Relaxed structures from a DFT study of HBr adsorbed on Si-terminated C54-TiSi2(111) precovered with 8.8 Br per nm²

They can include metastable forms and reference structures, such as a clean host or a free molecule. Learned potentials proposed many of the starting structures, and made any amorphous part.

A slab (Br13HSi48Ti24), relaxed in rev-vdW-DF2 with the first 30 atoms held:
86
Lattice="11.8869 0 0 -3.2621 11.4608 0 0 0 25" pbc="T T F"
Si 0.07 2.651 6
Si 6.014 2.651 6
Si 2.945 6.471 6
Si 8.889 6.471 6
Si -0.123 10.292 6
Si 5.82 10.292 6
Si 3.042 1.896 6.934
Si 8.986 1.896 6.934
Si -0.026 5.716 6.934
Si 5.917 5.716 6.934
Si 2.849 9.536 6.934
Si 8.792 9.536 6.934
Ti 5.072 0.384 7.256
Ti 11.016 0.384 7.256
Ti 2.004 4.204 7.256
Ti 7.947 4.204 7.256
Ti -1.065 8.024 7.256
Ti 4.879 8.024 7.256
Ti -0.968 3.448 8.19
Ti 4.975 3.448 8.19
Ti 1.907 7.269 8.19
Ti 7.85 7.269 8.19
Ti -1.162 11.089 8.19
Ti 4.782 11.089 8.19
Si 1.062 1.936 8.512
Si 7.005 1.936 8.512
Si 3.937 5.757 8.512
Si 9.88 5.757 8.512
Si 0.868 9.577 8.512
Si 6.812 9.577 8.512
Si 9.955 1.234 9.441
Si 0.926 5.048 9.431
Si 6.864 5.01 9.446
Si -2.157 8.852 9.433
Si 3.802 8.88 9.43
Si 3.931 1.23 9.453
Si 2.924 3.515 9.697
Si 8.85 3.475 9.715
Si -0.188 7.27 9.657
Si 2.673 11.132 9.721
Si 8.68 11.097 9.702
Si 5.807 7.262 9.756
Si 2.944 6.599 10.509
Si 5.771 10.437 10.489
Si 0.011 2.689 10.554
Si 5.922 2.669 10.597
Si -0.236 10.338 10.638
Si 8.775 6.438 10.755
Ti 7.701 8.781 11.022
Ti 7.967 1.202 11.057
Ti 4.917 4.999 11.143
Ti 1.823 8.849 11.082
Ti -0.981 4.971 11.189
Ti 1.984 1.142 11.277
Ti 10.94 0.428 11.915
Ti -1.193 7.986 11.856
Ti 4.966 0.384 12.026
Si 3.895 2.76 12.012
Ti 7.764 4.059 11.967
Ti 1.872 4.216 11.954
Si 0.977 6.576 11.957
Ti 4.818 7.968 12.039
Si -2.28 10.227 12.085
Si 9.906 2.711 12.236
Si 3.767 10.296 12.17
Si 6.917 6.486 12.372
Si 6.175 9.975 12.771
Si 3.157 6.272 12.948
Si 0.299 2.52 13.089
Si 5.848 2.95 13.233
Si 0.368 9.44 13.234
Br -1.357 6.172 13.633
Br 3.022 0.349 13.836
Br 3.272 11.448 14.244
Br 8.775 3.364 14.327
Br 6.85 11.408 14.467
Br 2.42 4.874 14.682
Si 7.322 6.98 14.73
Br 5.142 7.876 14.985
Br 8.713 8.659 15.319
Br 1.023 8.829 15.33
Br 0.371 2.328 15.442
Br 5.328 2.985 15.466
Br 7.484 5.656 16.524
H 10.199 2.079 16.977
Br 9.046 1.758 17.787

A slab (Br13HSi48Ti24), relaxed in rev-vdW-DF2 with the first 30 atoms held:
86
Lattice="11.8869 0 0 -3.2621 11.4608 0 0 0 25" pbc="T T F"
Si 0.07 2.651 6
Si 6.014 2.651 6
Si 2.945 6.471 6
Si 8.889 6.471 6
Si -0.123 10.292 6
Si 5.82 10.292 6
Si 3.042 1.896 6.934
Si 8.986 1.896 6.934
Si -0.026 5.716 6.934
Si 5.917 5.716 6.934
Si 2.849 9.536 6.934
Si 8.792 9.536 6.934
Ti 5.072 0.384 7.256
Ti 11.016 0.384 7.256
Ti 2.004 4.204 7.256
Ti 7.947 4.204 7.256
Ti -1.065 8.024 7.256
Ti 4.879 8.024 7.256
Ti -0.968 3.448 8.19
Ti 4.975 3.448 8.19
Ti 1.907 7.269 8.19
Ti 7.85 7.269 8.19
Ti -1.162 11.089 8.19
Ti 4.782 11.089 8.19
Si 1.062 1.936 8.512
Si 7.005 1.936 8.512
Si 3.937 5.757 8.512
Si 9.88 5.757 8.512
Si 0.868 9.577 8.512
Si 6.812 9.577 8.512
Si 3.976 1.237 9.438
Si 9.928 1.218 9.425
Si 0.929 5.038 9.403
Si 6.85 5.015 9.42
Si -2.138 8.804 9.423
Si 3.815 8.892 9.424
Si 2.905 3.49 9.719
Si 8.851 3.474 9.711
Si -0.21 7.288 9.671
Si 5.796 7.28 9.71
Si 8.646 11.094 9.66
Si 2.71 11.162 9.71
Si 2.982 6.661 10.461
Si -0.013 2.693 10.563
Si 5.947 2.695 10.64
Si 8.788 6.414 10.738
Si 5.817 10.369 10.703
Si -0.106 10.398 10.786
Ti -1.004 4.964 11.041
Ti 7.753 8.731 10.975
Ti 1.964 1.172 11.063
Ti 7.973 1.167 11.064
Ti 4.851 5.002 11.062
Ti 1.814 8.844 11.15
Ti 10.963 0.335 11.927
Si 1.015 6.577 11.884
Si 3.762 10.246 11.92
Si -2.215 10.283 11.885
Ti 5.065 0.512 11.984
Ti 1.771 4.146 12.012
Ti 7.872 4.129 11.971
Ti -1.272 7.842 11.987
Ti 4.754 7.939 11.977
Si 3.886 2.746 12.077
Si 9.984 2.656 12.218
Si 6.756 6.394 12.154
Si 3.194 6.165 12.916
Si 0.454 2.22 13.104
Si 5.829 3.308 13.214
Si 7.002 9.031 13.315
Si 8.534 7.142 13.496
Br 7.316 0.407 13.647
Br -0.57 5.768 13.633
Si 1.114 9.401 13.559
Br 8.963 3.474 14.319
Br -1.269 9.226 14.291
Br 4.095 0.187 14.433
Br 7.299 11.057 14.46
Br 2.57 4.676 14.644
Br 5.19 8.302 14.579
Br 0.68 2.006 15.405
Br 5.674 3.315 15.541
Br 1.873 8.428 15.475
Br 8.502 6.808 15.784
H 5.056 5.391 16.823
Br 4.528 6.373 17.746

A slab (Br13HSi48Ti24), relaxed in rev-vdW-DF2 with the first 30 atoms held:
86
Lattice="11.8869 0 0 -3.2621 11.4608 0 0 0 25" pbc="T T F"
Si 0.07 2.651 6
Si 6.014 2.651 6
Si 2.945 6.471 6
Si 8.889 6.471 6
Si -0.123 10.292 6
Si 5.82 10.292 6
Si 3.042 1.896 6.934
Si 8.986 1.896 6.934
Si -0.026 5.716 6.934
Si 5.917 5.716 6.934
Si 2.849 9.536 6.934
Si 8.792 9.536 6.934
Ti 5.072 0.384 7.256
Ti 11.016 0.384 7.256
Ti 2.004 4.204 7.256
Ti 7.947 4.204 7.256
Ti -1.065 8.024 7.256
Ti 4.879 8.024 7.256
Ti -0.968 3.448 8.19
Ti 4.975 3.448 8.19
Ti 1.907 7.269 8.19
Ti 7.85 7.269 8.19
Ti -1.162 11.089 8.19
Ti 4.782 11.089 8.19
Si 1.062 1.936 8.512
Si 7.005 1.936 8.512
Si 3.937 5.757 8.512
Si 9.88 5.757 8.512
Si 0.868 9.577 8.512
Si 6.812 9.577 8.512
Si 3.976 1.237 9.438
Si 9.928 1.217 9.425
Si 0.93 5.038 9.403
Si 6.85 5.014 9.42
Si -2.138 8.803 9.423
Si 3.815 8.892 9.424
Si 2.905 3.49 9.72
Si 8.851 3.474 9.711
Si -0.209 7.287 9.672
Si 5.795 7.279 9.711
Si 8.645 11.093 9.66
Si 2.71 11.162 9.711
Si 2.982 6.662 10.461
Si -0.013 2.693 10.563
Si 5.947 2.695 10.64
Si 8.788 6.414 10.74
Si 5.816 10.369 10.702
Si -0.107 10.398 10.786
Ti -1.004 4.964 11.04
Ti 7.752 8.731 10.972
Ti 1.964 1.171 11.063
Ti 7.973 1.167 11.064
Ti 4.852 5.003 11.063
Ti 1.814 8.845 11.15
Ti 10.961 0.333 11.927
Si 1.016 6.578 11.886
Si 3.762 10.246 11.922
Si -2.216 10.282 11.884
Ti 5.064 0.512 11.985
Ti 1.77 4.146 12.012
Ti 7.872 4.128 11.97
Ti -1.272 7.841 11.987
Ti 4.754 7.939 11.978
Si 3.887 2.747 12.078
Si 9.984 2.656 12.217
Si 6.758 6.395 12.156
Si 3.193 6.162 12.914
Si 0.456 2.217 13.105
Si 5.829 3.31 13.214
Si 7.003 9.026 13.315
Si 8.535 7.144 13.503
Br 7.317 0.407 13.648
Br -0.571 5.766 13.631
Si 1.115 9.399 13.558
Br 8.963 3.473 14.318
Br -1.269 9.227 14.288
Br 4.097 0.185 14.435
Br 7.298 11.056 14.459
Br 2.568 4.676 14.645
Br 5.189 8.301 14.58
Br 0.686 1.998 15.405
Br 5.674 3.32 15.54
Br 1.871 8.421 15.474
Br 8.507 6.802 15.79
H 5.054 5.401 16.827
Br 4.515 6.379 17.748

A slab (Br13HSi48Ti24), relaxed in rev-vdW-DF2 with the first 30 atoms held:
86
Lattice="11.8869 0 0 -3.2621 11.4608 0 0 0 25" pbc="T T F"
Si 0.07 2.651 6
Si 6.014 2.651 6
Si 2.945 6.471 6
Si 8.889 6.471 6
Si -0.123 10.292 6
Si 5.82 10.292 6
Si 3.042 1.896 6.934
Si 8.986 1.896 6.934
Si -0.026 5.716 6.934
Si 5.917 5.716 6.934
Si 2.849 9.536 6.934
Si 8.792 9.536 6.934
Ti 5.072 0.384 7.256
Ti 11.016 0.384 7.256
Ti 2.004 4.204 7.256
Ti 7.947 4.204 7.256
Ti -1.065 8.024 7.256
Ti 4.879 8.024 7.256
Ti -0.968 3.448 8.19
Ti 4.975 3.448 8.19
Ti 1.907 7.269 8.19
Ti 7.85 7.269 8.19
Ti -1.162 11.089 8.19
Ti 4.782 11.089 8.19
Si 1.062 1.936 8.512
Si 7.005 1.936 8.512
Si 3.937 5.757 8.512
Si 9.88 5.757 8.512
Si 0.868 9.577 8.512
Si 6.812 9.577 8.512
Si 3.977 1.236 9.438
Si 9.93 1.217 9.425
Si 0.931 5.037 9.404
Si 6.85 5.012 9.421
Si -2.138 8.804 9.423
Si 3.816 8.893 9.425
Si 2.907 3.488 9.721
Si 8.851 3.473 9.71
Si -0.21 7.287 9.672
Si 5.795 7.278 9.712
Si 8.646 11.093 9.66
Si 2.711 11.162 9.711
Si 2.983 6.664 10.46
Si -0.013 2.693 10.564
Si 5.949 2.695 10.646
Si 8.786 6.415 10.741
Si 5.816 10.371 10.7
Si -0.109 10.395 10.788
Ti -1.006 4.965 11.037
Ti 7.749 8.732 10.969
Ti 1.966 1.171 11.063
Ti 7.975 1.168 11.062
Ti 4.85 5.003 11.059
Ti 1.815 8.846 11.153
Ti 10.961 0.334 11.926
Si 1.017 6.578 11.881
Si 3.765 10.247 11.925
Si -2.219 10.281 11.885
Ti 5.062 0.509 11.984
Ti 1.772 4.144 12.012
Ti 7.874 4.126 11.97
Ti -1.273 7.843 11.987
Ti 4.753 7.938 11.98
Si 3.895 2.749 12.082
Si 9.99 2.659 12.22
Si 6.752 6.391 12.158
Si 3.194 6.159 12.913
Si 0.463 2.21 13.107
Si 5.829 3.336 13.233
Si 7 9.018 13.318
Si 8.533 7.147 13.492
Br 7.313 0.42 13.643
Br -0.572 5.763 13.623
Si 1.121 9.402 13.563
Br 8.968 3.475 14.322
Br -1.268 9.224 14.294
Br 4.097 0.188 14.435
Br 7.288 11.052 14.456
Br 2.559 4.687 14.643
Br 5.18 8.293 14.589
Br 0.712 1.974 15.395
Br 5.665 3.408 15.521
Br 1.86 8.428 15.486
Br 8.464 6.816 15.815
H -1.362 6.011 16.854
Br -0.189 5.48 17.52
